Relaxed surfaces of AlSb (F-43m)

Miller indices refer to the conventional cell with roughly a = 6.2 Å. A slab's termination, or an adsorbate's site, needn't be the most stable one. Unless it was free, the lattice is the bulk crystal's, which may come from another functional.

A (110) slab (4 Al and 4 Sb atoms), relaxed in r2SCAN:
8
Lattice="4.3684 0 0 0 6.1779 0 0 0 20.8326" pbc="T T F"
Sb 2.184 1.571 6.872
Al 0 0.324 7.705
Al 2.184 2.906 9.197
Sb 0 4.467 9.39
Sb 2.184 1.378 11.443
Al 0 5.995 11.635
Al 2.184 3.413 13.128
Sb 0 4.66 13.961

A (110) slab with C added as an adsorbate (8 Al, 1 C and 8 Sb atoms, net moment 2 μB), relaxed in r2SCAN with the first 8 atoms held:
17
Lattice="4.3684 6.1779 0 -4.3684 6.1779 0 0 0 20.8326" pbc="T T F"
Sb -2.184 7.749 5.622
Sb 2.184 7.749 5.622
Al 0 0.324 6.455
Al 0 6.502 6.455
Al -2.184 9.084 7.947
Al 2.184 9.084 7.947
Sb 0 4.467 8.14
Sb 0 10.645 8.14
Sb -2.284 7.553 10.16
Sb 2.295 7.552 10.161
Al 0.005 6.2 10.261
Al 0.006 12.03 10.436
Al -1.855 3.224 12.057
Al 1.886 3.225 12.058
C 0.016 3.667 12.456
Sb 0.014 10.653 12.739
Sb 0.003 5.728 12.952

A (110) slab (8 Al and 8 Sb atoms), relaxed in r2SCAN with the first 8 atoms held:
16
Lattice="4.3684 6.1779 0 -4.3684 6.1779 0 0 0 20.8326" pbc="T T F"
Sb -2.184 7.749 5.622
Sb 2.184 7.749 5.622
Al 0 0.324 6.455
Al 0 6.502 6.455
Al -2.184 9.084 7.947
Al 2.184 9.084 7.947
Sb 0 4.467 8.14
Sb 0 10.645 8.14
Sb -2.185 7.558 10.196
Sb 2.184 7.557 10.196
Al -0.001 5.994 10.388
Al -0.001 12.17 10.391
Al -2.183 3.411 11.887
Al 2.183 3.411 11.887
Sb 0 4.664 12.72
Sb 0 10.837 12.721
